Relaxed structures from a DFT study of self-trapped holes (a peroxide at charge +2) in amorphous In-Ga oxide (In:Ga = 2:1)

They can include metastable forms and reference structures, such as a clean host or a free molecule. Learned potentials proposed many of the starting structures, and made any amorphous part.

A periodic cell (Ga24In48O108, charge +2), relaxed in r2SCAN:
180
Lattice="13.2815 0 0 0 13.2815 0 0 0 13.2815" pbc="T T T"
O 10.076 8.362 0.081
Ga 7.045 12.021 0.111
O 3.24 0.587 0.157
In 8.597 1.498 0.232
O 5.445 3.863 0.215
O 8.282 4.878 0.16
O 12.709 9.179 0.154
Ga 1.727 1.665 0.257
In 9.89 6.227 0.27
In 0.15 11.128 0.258
In 3.632 11.937 0.342
O 8.812 12.684 0.268
In 11.982 0.817 0.466
In 4.896 1.824 0.513
In 3.263 4.891 0.564
O 7.013 7.619 0.565
In 3.314 8.638 0.59
O 0.05 2.414 0.709
Ga 12.706 4.186 0.673
O 4.414 6.666 0.703
O 2.171 10.625 0.931
O 2.877 2.9 1.195
O 5.483 12.072 1.172
O 10.41 1.803 1.321
Ga 6.966 4.254 1.273
In 8.494 8.76 1.468
O 12.461 6.86 1.637
O 7.676 10.719 1.61
O 11.663 12.323 1.568
O 7.597 2.558 1.733
O 4.779 9.226 1.887
In 11.797 8.784 2.009
In 9.546 11.816 2.064
O 9.739 6.879 2.31
O 11.988 4.273 2.351
In 5.635 7.312 2.357
O 2.154 8.132 2.372
O 2.617 5.13 2.5
O 13.174 10.438 2.52
O 5.082 1.411 2.554
O 10.028 9.762 2.606
O 6.659 5.424 2.652
In 5.842 10.752 2.768
In 1.922 10.102 2.995
In 10.715 2.813 3.097
Ga 2.757 3.299 3.129
O 8.821 0.084 3.246
In 7.037 1.146 3.197
O 7.281 8.218 3.349
Ga 12.375 11.947 3.29
O 2.335 1.343 3.388
In 11.494 6.009 3.383
Ga 2.655 6.704 3.409
In 8.304 6.255 3.724
O 3.5 11.38 3.71
In 3.984 0.14 3.761
O 9.665 4.607 3.908
O 12.268 1.641 4.046
O 4.398 6.928 4.026
O 6.179 12.584 3.991
O 1.219 3.431 4.216
O 11.912 8.2 4.158
O 10.826 11.627 4.232
O 4.218 3.7 4.286
O 0.514 12.588 4.258
Ga 0.817 1.514 4.397
O 1.437 6.504 4.771
In 10.243 9.477 4.77
O 5.799 10.08 4.78
O 6.953 2.389 4.859
O 9.975 2.149 5.036
O 1.476 9.808 5.053
In 9.745 13.274 5.08
Ga 7.242 8.847 5.154
Ga 5.175 2.52 5.335
Ga 0.849 4.812 5.32
O 12.318 5.334 5.271
In 5.115 5.425 5.277
O 8.989 7.751 5.262
In 8.526 3.648 5.47
O 7.248 5.44 5.493
O 8.234 10.494 5.453
Ga 6.759 11.757 5.534
In 0.286 8.075 5.568
O 4.478 0.883 5.661
In 3.855 10.682 5.701
Ga 0.936 11.492 5.679
Ga 11.833 1.881 5.901
O 0.456 1.487 6.248
O 11.185 0.274 6.528
O 8.195 12.789 6.521
O 2.404 12.14 6.595
O 5.124 3.646 6.81
O 3.834 5.988 6.839
O 6.737 8.109 6.79
O 10.421 10.036 6.812
O 9.774 5.07 6.941
Ga 11.501 5.723 6.883
O 11.965 7.579 6.922
O 4.079 9.137 6.939
O 12.945 11.029 6.943
O 5.43 11.684 6.872
O 1.302 4.385 7.042
In 8.295 6.672 7.084
O 11.665 3.209 7.238
Ga 8.964 11.073 7.282
Ga 3.216 7.613 7.403
O 1.404 7.865 7.382
O 8.341 2.837 7.498
In 4.7 0.213 7.689
In 1.365 0.367 7.756
In 3.257 4.192 7.862
Ga 10.987 8.784 7.988
O 3.068 1.503 8.096
Ga 9.992 3.467 8.131
In 5.862 9.542 8.086
O 13.169 11.919 8.092
In 8.33 0.739 8.342
In 6.507 3.564 8.445
In 11.467 0.019 8.534
O 6.249 1.38 8.517
In 0.065 3.443 8.517
O 9.624 7.651 8.497
O 7.716 10.478 8.477
O 12.266 5.541 8.598
O 7.3 5.583 8.607
O 9.772 12.126 8.699
In 0.128 7.289 8.923
O 10.195 1.649 9.005
O 4.014 7.58 9.105
O 13.19 1.169 9.17
O 12.325 9.113 9.243
O 2.008 3.456 9.446
O 4.744 4.472 9.398
In 5.663 6.457 9.489
O 4.926 10.496 9.62
O 9.955 4.16 9.848
In 0.348 10.719 9.834
O 4.282 13.129 9.868
O 2.22 9.941 9.95
O 6.623 8.363 10.068
In 3 1.6 10.218
O 1.506 6.432 10.169
Ga 3.397 11.465 10.244
O 1.593 12.61 10.223
O 7.863 0.002 10.252
In 8.617 7.941 10.289
In 8.422 11.32 10.309
O 6.784 3.229 10.593
O 12.668 3.78 10.576
In 11.349 5.532 10.684
In 2.812 8.033 10.706
O 9.636 9.693 10.718
In 6.167 1.034 10.761
In 10.94 2.44 10.86
Ga 0.385 0.484 11.171
In 1.434 4.517 11.153
Ga 5.55 9.888 11.245
Ga 5.076 4.054 11.336
O 9.366 6.318 11.345
O 12.266 7.308 11.305
In 8.29 4.423 11.375
O 4.535 2.218 11.466
O 6.15 5.736 11.454
O 12.527 11.012 11.545
O 11.868 0.76 11.613
O 1.504 1.946 11.651
O 3.406 4.824 11.811
In 11.343 9.205 11.775
O 9.223 2.574 11.929
O 6.991 10.872 11.892
O 4.02 10.952 11.922
O 4.672 8.387 11.973
O 1.935 7.987 12.552
Ga 5.755 7.021 12.691
O 11.378 4.913 12.825
O 6.545 0.688 12.857
In 0.164 7.117 13.095
O 0.602 13.158 13.139
O 0.91 5.085 13.165

A periodic cell (Ga24In48O108, charge +2), relaxed in HSE06:
180
Lattice="13.2815 0 0 0 13.2815 0 0 0 13.2815" pbc="T T T"
O 10.005 8.338 0.046
O 8.276 4.859 0.132
Ga 7.045 12.03 0.108
O 3.241 0.595 0.208
In 8.622 1.498 0.243
Ga 1.739 1.684 0.248
O 5.436 3.849 0.225
In 9.855 6.229 0.246
O 12.665 9.185 0.186
In 0.162 11.103 0.252
In 3.623 11.947 0.34
O 8.8 12.694 0.294
In 11.992 0.807 0.469
In 4.911 1.814 0.519
Ga 12.696 4.183 0.649
In 3.291 4.881 0.573
O 7.009 7.622 0.567
In 3.309 8.625 0.628
O 0.051 2.41 0.674
O 4.413 6.672 0.701
O 2.185 10.627 0.945
O 2.872 2.908 1.207
O 5.477 12.034 1.153
O 10.429 1.798 1.335
Ga 6.97 4.245 1.26
In 8.495 8.76 1.47
O 7.686 10.714 1.618
O 11.647 12.337 1.586
O 7.584 2.54 1.713
O 12.506 6.889 1.678
O 4.795 9.217 1.894
In 11.837 8.797 2.065
In 9.544 11.814 2.075
O 11.993 4.272 2.332
O 9.753 6.853 2.297
In 5.65 7.306 2.354
O 2.179 8.158 2.414
O 5.095 1.379 2.546
O 2.629 5.138 2.494
O 13.194 10.461 2.516
O 6.692 5.432 2.623
O 10.042 9.753 2.598
In 5.854 10.747 2.763
In 1.931 10.124 3.015
In 10.739 2.819 3.099
Ga 2.767 3.309 3.138
In 7.04 1.145 3.201
O 8.806 0.07 3.255
O 7.29 8.21 3.346
Ga 12.37 11.95 3.292
O 2.354 1.354 3.425
In 11.501 5.998 3.361
Ga 2.666 6.702 3.416
In 8.318 6.252 3.716
In 3.992 0.144 3.777
O 3.482 11.395 3.759
O 9.671 4.602 3.909
O 4.417 6.9 4.013
O 6.181 12.578 3.986
O 12.292 1.684 4.063
O 1.246 3.444 4.239
O 11.91 8.219 4.18
O 10.815 11.629 4.226
O 4.243 3.708 4.278
O 0.495 12.591 4.271
Ga 0.834 1.533 4.421
O 6.957 2.397 4.847
O 1.441 6.507 4.77
In 10.232 9.476 4.769
O 5.803 10.087 4.774
O 9.978 2.148 5.018
Ga 7.242 8.851 5.149
O 1.448 9.813 5.053
In 9.745 13.28 5.074
Ga 5.184 2.531 5.335
Ga 0.85 4.823 5.33
O 12.32 5.338 5.259
In 5.122 5.426 5.286
O 8.986 7.749 5.251
In 8.533 3.644 5.462
O 7.252 5.434 5.474
O 8.231 10.495 5.457
Ga 6.759 11.758 5.531
In 0.293 8.075 5.558
O 4.492 0.897 5.664
In 3.874 10.697 5.734
Ga 0.933 11.494 5.684
Ga 11.841 1.886 5.904
O 0.459 1.477 6.26
O 11.177 0.287 6.516
O 8.209 12.79 6.518
O 2.39 12.131 6.615
O 5.114 3.646 6.813
O 3.843 5.995 6.839
O 6.748 8.117 6.783
O 10.413 10.019 6.807
O 9.775 5.069 6.942
Ga 11.503 5.711 6.877
O 11.983 7.561 6.912
O 12.937 11.056 6.949
O 5.429 11.719 6.863
O 4.102 9.147 6.962
O 1.301 4.389 7.053
In 8.287 6.669 7.07
O 11.669 3.211 7.242
Ga 8.97 11.073 7.279
Ga 3.234 7.622 7.416
O 1.423 7.856 7.361
O 8.343 2.837 7.493
In 4.696 0.236 7.691
In 1.354 0.357 7.77
In 3.256 4.212 7.864
Ga 10.993 8.762 7.968
O 3.046 1.503 8.1
Ga 9.991 3.464 8.127
In 5.887 9.518 8.117
O 13.152 11.905 8.092
In 8.327 0.738 8.331
In 6.503 3.566 8.439
In 11.465 0.02 8.509
O 6.25 1.39 8.52
In 0.067 3.437 8.524
O 9.611 7.655 8.474
O 7.711 10.497 8.469
O 12.266 5.545 8.599
O 7.264 5.577 8.562
O 9.781 12.123 8.693
In 0.143 7.276 8.873
O 10.19 1.637 8.996
O 3.982 7.536 9.135
O 13.175 1.171 9.151
O 12.341 9.077 9.212
O 4.742 4.462 9.397
O 2.005 3.485 9.454
In 5.659 6.449 9.493
O 4.909 10.481 9.62
In 0.324 10.693 9.828
O 4.252 13.133 9.839
O 9.98 4.14 9.851
O 6.635 8.332 10.018
O 2.202 9.94 9.955
In 3.013 1.632 10.204
O 1.464 6.483 10.205
Ga 3.369 11.474 10.217
O 1.554 12.574 10.207
O 7.844 13.268 10.222
In 8.621 7.93 10.27
In 8.418 11.314 10.292
O 6.794 3.248 10.589
O 12.672 3.784 10.575
In 11.355 5.529 10.694
In 2.799 8.06 10.726
O 9.618 9.686 10.72
In 6.184 1.048 10.758
In 10.958 2.417 10.84
In 1.429 4.566 11.143
Ga 0.398 0.45 11.188
Ga 5.072 4.06 11.333
O 9.347 6.293 11.309
Ga 5.509 9.948 11.27
O 4.554 2.215 11.447
In 8.325 4.383 11.369
O 12.214 7.31 11.36
O 6.1 5.752 11.458
O 12.528 10.958 11.548
O 11.887 0.761 11.621
O 1.528 1.894 11.64
O 3.388 4.786 11.83
In 11.304 9.196 11.81
O 9.253 2.543 11.928
O 6.984 10.891 11.882
O 3.998 11.01 11.902
O 4.672 8.427 11.983
O 1.933 8.001 12.58
Ga 5.747 7.05 12.689
O 6.543 0.687 12.846
O 11.351 4.919 12.829
O 0.879 5.101 13.143
In 0.15 7.132 13.105
O 0.595 13.122 13.141

A periodic cell (Ga24In48O108, charge +1, net moment 1 μB), relaxed in r2SCAN:
180
Lattice="13.2815 0 0 0 13.2815 0 0 0 13.2815" pbc="T T T"
O 10.054 8.401 0.033
O 12.715 9.23 0.145
Ga 7.078 12.006 0.148
O 3.264 0.6 0.155
O 5.456 3.884 0.226
O 8.323 4.915 0.185
In 0.167 11.16 0.225
In 8.622 1.487 0.267
Ga 1.744 1.672 0.264
In 9.99 6.254 0.269
O 8.847 12.669 0.301
In 3.644 11.946 0.373
In 12.012 0.823 0.511
In 4.92 1.839 0.522
In 3.252 4.895 0.59
O 6.97 7.664 0.585
In 3.286 8.659 0.623
O 0.073 2.427 0.731
Ga 12.705 4.193 0.659
O 4.382 6.683 0.722
O 2.158 10.661 0.974
O 2.885 2.901 1.227
O 5.503 12.072 1.185
O 10.433 1.818 1.346
Ga 6.988 4.287 1.273
O 12.274 6.816 1.432
In 8.509 8.753 1.48
O 11.742 12.319 1.6
O 7.589 2.579 1.728
O 7.691 10.719 1.654
O 4.756 9.243 1.913
In 11.816 8.776 1.982
In 9.577 11.815 2.118
O 12.004 4.29 2.349
O 9.682 6.894 2.283
In 5.623 7.335 2.373
O 2.109 8.15 2.392
O 2.583 5.134 2.523
O 5.064 1.423 2.565
O 10.063 9.74 2.623
O 13.165 10.406 2.615
O 6.646 5.442 2.66
In 5.828 10.766 2.802
In 10.739 2.832 3.116
In 1.918 10.139 3.055
O 8.802 0.148 3.21
In 7.016 1.18 3.203
Ga 2.745 3.292 3.155
O 2.312 1.314 3.425
In 11.463 6.005 3.378
Ga 2.623 6.718 3.426
O 7.272 8.23 3.374
Ga 12.39 11.926 3.38
In 8.293 6.285 3.731
O 3.556 11.392 3.68
In 3.987 0.147 3.792
O 9.661 4.636 3.903
O 4.373 6.931 4.027
O 6.184 12.612 4.016
O 12.29 1.671 4.077
O 11.912 8.03 4.054
O 10.725 11.693 4.16
O 1.249 3.413 4.28
O 4.22 3.701 4.298
Ga 0.827 1.483 4.488
O 0.437 12.561 4.476
O 1.4 6.52 4.786
In 10.391 9.479 4.785
O 5.811 10.099 4.813
O 6.949 2.42 4.872
O 9.969 2.187 5.038
In 9.676 0.041 5.067
O 1.663 9.82 5.13
Ga 7.289 8.884 5.169
Ga 0.84 4.818 5.339
O 12.296 5.239 5.262
In 5.109 5.436 5.275
O 9.028 7.795 5.272
Ga 5.173 2.531 5.364
In 8.526 3.681 5.484
O 7.245 5.469 5.496
O 8.251 10.534 5.492
In 0.263 8.126 5.577
Ga 6.727 11.757 5.557
O 4.476 0.895 5.692
O 12.605 10.124 5.73
In 3.754 10.68 5.719
Ga 11.824 1.897 5.913
Ga 0.697 11.403 5.959
O 0.444 1.537 6.34
O 11.152 0.279 6.483
O 8.166 12.825 6.537
O 2.328 12.047 6.648
O 5.124 3.661 6.832
O 3.831 6.002 6.838
O 6.768 8.142 6.802
O 10.462 10.069 6.844
Ga 11.505 5.664 6.874
O 11.92 7.516 6.885
O 4.102 9.129 6.945
O 5.393 11.684 6.892
O 9.754 5.062 6.95
O 1.301 4.429 7.075
In 8.301 6.691 7.091
O 11.657 3.231 7.245
Ga 8.961 11.097 7.277
Ga 3.212 7.626 7.411
O 1.4 7.883 7.402
O 8.338 2.836 7.511
In 4.72 0.217 7.724
In 1.355 0.313 7.813
In 3.264 4.222 7.882
O 13.21 11.923 7.877
Ga 10.99 8.735 7.968
O 3.064 1.459 8.121
Ga 9.99 3.447 8.143
In 5.861 9.58 8.074
In 8.355 0.744 8.36
O 6.265 1.395 8.546
In 0.085 3.395 8.507
In 6.514 3.579 8.471
O 9.603 7.665 8.514
O 7.709 10.514 8.479
In 11.532 13.229 8.46
O 12.258 5.533 8.607
O 7.287 5.603 8.603
O 9.782 12.134 8.688
In 0.133 7.263 8.926
O 10.241 1.615 8.979
O 3.989 7.562 9.125
O 13.163 1.177 9.219
O 12.353 9.109 9.174
O 2.031 3.443 9.445
O 4.752 4.49 9.42
In 5.668 6.483 9.515
O 4.916 10.481 9.641
In 0.338 10.796 9.649
O 9.95 4.129 9.86
O 2.198 9.995 9.941
O 4.341 13.129 9.91
O 6.638 8.378 10.102
In 3.017 1.574 10.239
O 1.486 6.449 10.232
O 1.649 12.688 10.203
O 7.889 0.013 10.273
In 8.631 7.946 10.332
In 8.427 11.329 10.313
Ga 3.4 11.484 10.264
O 6.797 3.253 10.62
O 12.682 3.762 10.558
In 11.356 5.507 10.665
In 2.794 8.091 10.703
O 9.656 9.713 10.691
In 6.191 1.043 10.787
In 10.945 2.405 10.85
Ga 0.382 0.517 11.16
In 1.441 4.488 11.156
O 9.389 6.306 11.344
O 12.232 7.322 11.28
Ga 5.554 9.894 11.266
Ga 5.082 4.069 11.358
In 8.322 4.41 11.422
O 4.552 2.226 11.481
O 6.139 5.757 11.478
O 12.602 11.015 11.455
O 11.877 0.766 11.669
O 1.516 1.978 11.665
In 11.37 9.252 11.745
O 3.401 4.808 11.838
O 9.229 2.541 11.938
O 7.002 10.879 11.908
O 4.015 10.963 11.944
O 4.652 8.403 11.984
O 1.921 8.055 12.553
Ga 5.729 7.04 12.71
O 11.365 4.833 12.779
O 6.573 0.691 12.883
In 0.169 7.13 13.024
O 0.637 13.176 13.127
O 0.909 5.097 13.16

A periodic cell (Ga24In48O108, charge +1, net moment 1 μB), relaxed in HSE06:
180
Lattice="13.2815 0 0 0 13.2815 0 0 0 13.2815" pbc="T T T"
O 8.298 4.881 0.143
Ga 7.079 12.008 0.137
O 3.263 0.603 0.198
O 5.44 3.86 0.233
In 9.906 6.251 0.235
O 12.658 9.256 0.173
In 0.183 11.146 0.2
In 8.644 1.485 0.273
Ga 1.75 1.686 0.257
O 8.836 12.678 0.324
In 3.642 11.949 0.36
In 12.019 0.819 0.517
In 4.934 1.819 0.521
In 3.273 4.881 0.597
O 6.977 7.654 0.583
In 3.284 8.643 0.65
O 0.067 2.43 0.7
Ga 12.701 4.202 0.65
O 4.382 6.682 0.721
O 2.168 10.665 0.974
O 2.873 2.905 1.241
O 5.501 12.037 1.161
Ga 6.98 4.267 1.259
O 10.446 1.811 1.368
O 12.399 6.874 1.535
In 8.516 8.752 1.475
O 11.732 12.332 1.62
O 7.575 2.555 1.706
O 7.703 10.71 1.656
O 4.777 9.231 1.905
In 11.88 8.801 2.054
In 9.577 11.812 2.126
O 12.002 4.301 2.337
O 9.702 6.867 2.263
In 5.638 7.325 2.365
O 2.146 8.177 2.428
O 2.598 5.141 2.518
O 5.08 1.391 2.554
O 6.679 5.445 2.626
O 10.082 9.729 2.609
O 13.194 10.427 2.635
In 5.836 10.761 2.79
In 10.762 2.845 3.123
In 1.938 10.158 3.064
O 8.79 0.126 3.225
In 7.022 1.175 3.207
Ga 2.756 3.304 3.166
In 11.483 6.018 3.363
Ga 2.635 6.718 3.431
O 7.282 8.214 3.366
Ga 12.386 11.933 3.386
O 2.335 1.332 3.47
In 8.308 6.277 3.717
O 3.549 11.408 3.708
In 3.998 0.153 3.803
O 9.668 4.635 3.91
O 4.393 6.904 4.014
O 6.186 12.603 4.007
O 12.314 1.721 4.098
O 11.898 8.047 4.101
O 10.721 11.684 4.161
O 1.277 3.434 4.305
O 4.247 3.709 4.29
Ga 0.844 1.514 4.514
O 0.422 12.577 4.484
O 1.406 6.53 4.786
In 10.353 9.468 4.782
O 5.808 10.096 4.796
O 6.954 2.427 4.859
O 9.972 2.184 5.025
In 9.682 0.043 5.064
O 1.661 9.831 5.13
Ga 7.276 8.877 5.159
O 12.301 5.254 5.261
In 5.113 5.438 5.287
O 9.013 7.784 5.262
Ga 5.184 2.541 5.364
Ga 0.842 4.836 5.353
In 8.532 3.678 5.475
O 7.245 5.461 5.477
O 8.238 10.525 5.49
Ga 6.723 11.75 5.548
In 0.275 8.129 5.584
O 4.497 0.905 5.691
O 12.633 10.14 5.743
In 3.76 10.681 5.736
Ga 11.832 1.903 5.92
Ga 0.724 11.421 5.946
O 0.448 1.532 6.357
O 11.152 0.288 6.472
O 8.18 12.818 6.528
O 2.331 12.048 6.666
O 5.109 3.66 6.836
O 3.837 6.009 6.84
O 6.77 8.147 6.797
O 10.449 10.048 6.83
Ga 11.504 5.661 6.876
O 11.941 7.506 6.894
O 5.389 11.701 6.877
O 9.755 5.064 6.954
O 4.115 9.135 6.963
O 1.299 4.435 7.087
In 8.288 6.686 7.081
O 11.66 3.233 7.254
Ga 8.964 11.086 7.269
Ga 3.227 7.632 7.429
O 1.415 7.871 7.394
O 8.335 2.84 7.505
In 4.712 0.229 7.717
In 1.34 0.304 7.835
In 3.259 4.243 7.889
O 13.202 11.924 7.897
Ga 10.988 8.724 7.955
O 3.044 1.444 8.13
Ga 9.986 3.445 8.136
In 5.875 9.575 8.082
In 8.347 0.74 8.341
In 11.525 13.221 8.437
O 6.263 1.398 8.536
In 0.084 3.398 8.518
In 6.504 3.579 8.463
O 9.585 7.673 8.494
O 7.703 10.524 8.47
O 12.252 5.539 8.617
O 7.247 5.599 8.566
O 9.787 12.124 8.677
In 0.137 7.257 8.894
O 10.229 1.6 8.961
O 12.363 9.087 9.149
O 13.14 1.179 9.218
O 3.962 7.528 9.155
O 4.747 4.483 9.418
O 2.024 3.462 9.451
In 5.663 6.479 9.523
O 4.906 10.464 9.635
In 0.322 10.777 9.646
O 9.977 4.104 9.861
O 2.185 9.996 9.947
O 4.329 13.129 9.886
O 6.645 8.359 10.085
In 3.022 1.588 10.229
Ga 3.389 11.488 10.243
O 1.629 12.674 10.192
O 7.871 13.28 10.237
O 1.453 6.487 10.252
In 8.635 7.942 10.319
In 8.424 11.324 10.291
O 6.802 3.258 10.607
O 12.681 3.768 10.568
In 11.36 5.505 10.682
In 2.777 8.111 10.723
O 9.644 9.71 10.692
In 6.193 1.038 10.773
In 10.961 2.372 10.817
In 1.435 4.529 11.148
Ga 0.388 0.503 11.165
O 9.362 6.275 11.299
O 12.196 7.328 11.322
Ga 5.536 9.92 11.271
Ga 5.073 4.066 11.352
In 8.349 4.361 11.398
O 4.565 2.216 11.459
O 6.086 5.764 11.481
O 12.602 10.973 11.451
O 11.89 0.767 11.68
O 1.533 1.942 11.656
In 11.336 9.245 11.773
O 9.269 2.518 11.942
O 3.382 4.769 11.855
O 7 10.89 11.892
O 4.011 11 11.924
O 4.648 8.428 11.994
O 1.909 8.068 12.578
Ga 5.722 7.059 12.709
O 11.357 4.898 12.807
O 6.571 0.685 12.863
In 0.147 7.143 13.041
O 0.886 5.113 13.141
O 0.628 13.156 13.13
O 9.977 8.362 13.261
